Relaxed structures: Fm-3m CaO(100) on P-3m1 La2O2Se(0001)

6 cells of CaO(100) on 5 of La2O2Se(0001), with [01-1] along [1-100]; the film is strained by +4.1% and +0.2% in the plane and −0.8% along its normal. The learned potential PET-MAD placed the film on the substrate, for up to three pairs of terminations. DFT then relaxed up to 6 Å on each side of the interface, with the rest of the substrate held and the rest of the film rigid, and the same atoms of each slab alone.

The interface (48 Ca, 30 La, 78 O and 15 Se atoms), relaxed in r2SCAN+rVV10:
171
Lattice="0 7.0564 0 -10.185 -3.5282 0 0 0 51.84" pbc="T T F"
O -6.113 -1.178 6.727
O -8.15 2.351 6.727
O -4.076 2.351 6.727
O -0.002 2.351 6.727
O -2.039 5.879 6.727
La -8.151 -2.352 7.271
La -6.114 1.176 7.271
La -2.04 1.176 7.271
La -4.077 4.704 7.271
La -0.003 4.704 7.271
Se -8.149 0.003 9.351
Se -4.075 0.003 9.351
Se -0.001 0.003 9.351
Se -6.112 3.531 9.351
Se -2.038 3.531 9.351
La -6.111 -1.176 11.425
La -8.148 2.352 11.425
La -4.074 2.352 11.425
La 0 2.352 11.425
La -2.037 5.88 11.425
O -8.148 -2.352 12.055
O -6.111 1.176 12.055
O -2.037 1.176 12.055
O -4.074 4.704 12.055
O 0 4.704 12.055
O -6.111 -1.176 13.825
O -8.148 2.352 13.825
O -4.074 2.352 13.825
O 0 2.352 13.825
O -2.037 5.88 13.825
La -8.148 -2.352 14.455
La -6.111 1.176 14.455
La -2.037 1.176 14.455
La -4.074 4.704 14.455
La 0 4.704 14.455
Se -8.148 0 16.516
Se -4.074 0 16.516
Se 0 0 16.516
Se -6.111 3.528 16.516
Se -2.037 3.528 16.516
La -6.111 -1.176 18.577
La -8.148 2.352 18.577
La -4.074 2.352 18.577
La 0 2.352 18.577
La -2.037 5.88 18.577
O -8.148 -2.352 19.207
O -6.111 1.176 19.207
O -2.037 1.176 19.207
O -4.074 4.704 19.207
O 0 4.704 19.207
O -6.111 -1.176 20.977
O -8.148 2.352 20.977
O -4.074 2.352 20.977
O 0 2.352 20.977
O -2.037 5.88 20.977
La -8.146 -2.349 21.606
La -6.113 1.176 21.608
La -2.039 1.178 21.606
La -4.072 4.704 21.608
La 0 4.703 21.607
Se -8.155 -0.007 23.662
Se -4.069 0.003 23.657
Se -0.001 0.012 23.683
Se -6.118 3.53 23.657
Se -2.035 3.522 23.662
La -0.008 2.41 25.639
La -6.024 -1.147 25.703
La -4.168 2.382 25.711
La -8.187 2.388 25.783
La -2.001 5.917 25.781
O -7.998 -2.378 26.291
O -6.246 1.12 26.262
O -2.182 1.153 26.289
O -3.942 4.649 26.262
O -0.003 4.607 26.268
O -5.252 -0.939 28.515
O -8.444 2.604 28.475
O -4.924 2.588 28.507
O -1.736 6.133 28.476
Ca -10.182 0.875 28.59
Ca -6.694 0.896 28.557
Ca -3.224 0.934 28.565
Ca -3.485 4.428 28.557
Ca -6.952 4.463 28.564
Ca -10.179 -2.62 28.656
O -8.579 -0.861 28.692
O -1.595 2.666 28.691
O -10.181 -2.685 30.912
Ca -5.103 -0.881 30.896
Ca -8.485 -0.85 30.942
O -6.764 0.904 30.927
O -3.373 0.866 30.901
Ca -8.472 2.626 30.926
Ca -5.075 2.647 30.895
Ca -1.692 2.678 30.942
O -6.804 4.393 30.901
O -3.413 4.431 30.927
Ca -1.705 6.154 30.926
O -10.181 0.924 30.964
Ca -10.181 -2.643 33.285
O -8.483 -0.879 33.285
O -5.088 -0.879 33.285
Ca -10.181 0.885 33.285
Ca -6.786 0.885 33.285
Ca -3.391 0.885 33.285
O -8.483 2.649 33.285
O -5.088 2.649 33.285
O -1.694 2.649 33.285
Ca -6.786 4.413 33.285
Ca -3.391 4.413 33.285
O -1.694 6.177 33.285
O -10.181 -2.643 35.662
Ca -8.483 -0.879 35.662
Ca -5.088 -0.879 35.662
O -10.181 0.885 35.662
O -6.786 0.885 35.662
O -3.391 0.885 35.662
Ca -8.483 2.649 35.662
Ca -5.088 2.649 35.662
Ca -1.694 2.649 35.662
O -6.786 4.413 35.662
O -3.391 4.413 35.662
Ca -1.694 6.177 35.662
Ca -10.181 -2.643 38.039
O -8.483 -0.879 38.039
O -5.088 -0.879 38.039
Ca -10.181 0.885 38.039
Ca -6.786 0.885 38.039
Ca -3.391 0.885 38.039
O -8.483 2.649 38.039
O -5.088 2.649 38.039
O -1.694 2.649 38.039
Ca -6.786 4.413 38.039
Ca -3.391 4.413 38.039
O -1.694 6.177 38.039
O -10.181 -2.643 40.416
Ca -8.483 -0.879 40.416
Ca -5.088 -0.879 40.416
O -10.181 0.885 40.416
O -6.786 0.885 40.416
O -3.391 0.885 40.416
Ca -8.483 2.649 40.416
Ca -5.088 2.649 40.416
Ca -1.694 2.649 40.416
O -6.786 4.413 40.416
O -3.391 4.413 40.416
Ca -1.694 6.177 40.416
Ca -10.179 -2.643 42.786
O -8.486 -0.88 42.779
O -5.091 -0.88 42.779
Ca -10.179 0.885 42.786
Ca -6.784 0.885 42.786
Ca -3.389 0.885 42.786
O -8.486 2.648 42.779
O -5.091 2.648 42.779
O -1.696 2.648 42.779
Ca -6.784 4.413 42.786
Ca -3.389 4.413 42.786
O -1.696 6.176 42.779
O -10.182 -2.647 45.096
Ca -8.483 -0.882 45.12
Ca -5.088 -0.882 45.12
O -10.182 0.881 45.096
O -6.787 0.881 45.096
O -3.392 0.881 45.096
Ca -8.483 2.646 45.12
Ca -5.088 2.647 45.12
Ca -1.693 2.647 45.12
O -6.787 4.409 45.096
O -3.392 4.409 45.096
Ca -1.693 6.175 45.12

The strained slab of Fm-3m CaO(100) alone (48 Ca and 48 O atoms), relaxed in r2SCAN+rVV10:
96
Lattice="0 7.0564 0 -10.185 -3.5282 0 0 0 30.24" pbc="T T F"
Ca -10.18 -2.646 6.861
O -8.483 -0.882 6.878
O -5.088 -0.882 6.878
Ca -10.18 0.882 6.861
Ca -6.785 0.882 6.861
Ca -3.39 0.882 6.861
O -8.483 2.646 6.878
O -5.088 2.646 6.878
O -1.693 2.646 6.878
Ca -6.785 4.411 6.861
Ca -3.39 4.411 6.861
O -1.693 6.174 6.878
O -10.181 -2.645 9.181
Ca -8.483 -0.882 9.191
Ca -5.088 -0.881 9.191
O -10.181 0.883 9.181
O -6.786 0.883 9.181
O -3.391 0.883 9.181
Ca -8.483 2.647 9.191
Ca -5.088 2.647 9.191
Ca -1.693 2.647 9.191
O -6.786 4.411 9.181
O -3.391 4.411 9.181
Ca -1.693 6.175 9.191
Ca -10.18 -2.645 11.555
O -8.483 -0.881 11.555
O -5.088 -0.881 11.555
Ca -10.18 0.883 11.555
Ca -6.785 0.883 11.555
Ca -3.39 0.883 11.555
O -8.483 2.647 11.555
O -5.088 2.647 11.555
O -1.693 2.647 11.555
Ca -6.785 4.412 11.555
Ca -3.39 4.412 11.555
O -1.693 6.176 11.555
O -10.18 -2.645 13.932
Ca -8.483 -0.881 13.932
Ca -5.088 -0.881 13.932
O -10.18 0.883 13.932
O -6.785 0.883 13.932
O -3.39 0.883 13.932
Ca -8.483 2.647 13.932
Ca -5.088 2.647 13.932
Ca -1.693 2.647 13.932
O -6.785 4.412 13.932
O -3.39 4.412 13.932
Ca -1.693 6.176 13.932
Ca -10.18 -2.645 16.309
O -8.483 -0.881 16.309
O -5.088 -0.881 16.309
Ca -10.18 0.883 16.309
Ca -6.785 0.883 16.309
Ca -3.39 0.883 16.309
O -8.483 2.647 16.309
O -5.088 2.647 16.309
O -1.693 2.647 16.309
Ca -6.785 4.412 16.309
Ca -3.39 4.412 16.309
O -1.693 6.176 16.309
O -10.18 -2.645 18.686
Ca -8.483 -0.881 18.686
Ca -5.088 -0.881 18.686
O -10.18 0.883 18.686
O -6.785 0.883 18.686
O -3.39 0.883 18.686
Ca -8.483 2.647 18.686
Ca -5.088 2.647 18.686
Ca -1.693 2.647 18.686
O -6.785 4.412 18.686
O -3.39 4.412 18.686
Ca -1.693 6.176 18.686
O -8.485 -0.882 21.049
O -5.09 -0.882 21.049
O -8.485 2.646 21.049
O -5.09 2.647 21.049
O -1.695 2.647 21.049
O -1.695 6.175 21.049
Ca -10.178 -2.645 21.056
Ca -10.178 0.883 21.056
Ca -6.783 0.883 21.056
Ca -3.388 0.883 21.056
Ca -6.783 4.411 21.056
Ca -3.388 4.411 21.056
O -10.182 -2.648 23.365
Ca -8.482 -0.883 23.39
Ca -5.087 -0.883 23.39
O -10.182 0.88 23.365
O -6.787 0.88 23.365
O -3.392 0.88 23.365
Ca -8.482 2.645 23.39
Ca -5.087 2.645 23.39
Ca -1.692 2.645 23.39
O -6.787 4.408 23.365
O -3.392 4.408 23.365
Ca -1.692 6.173 23.39
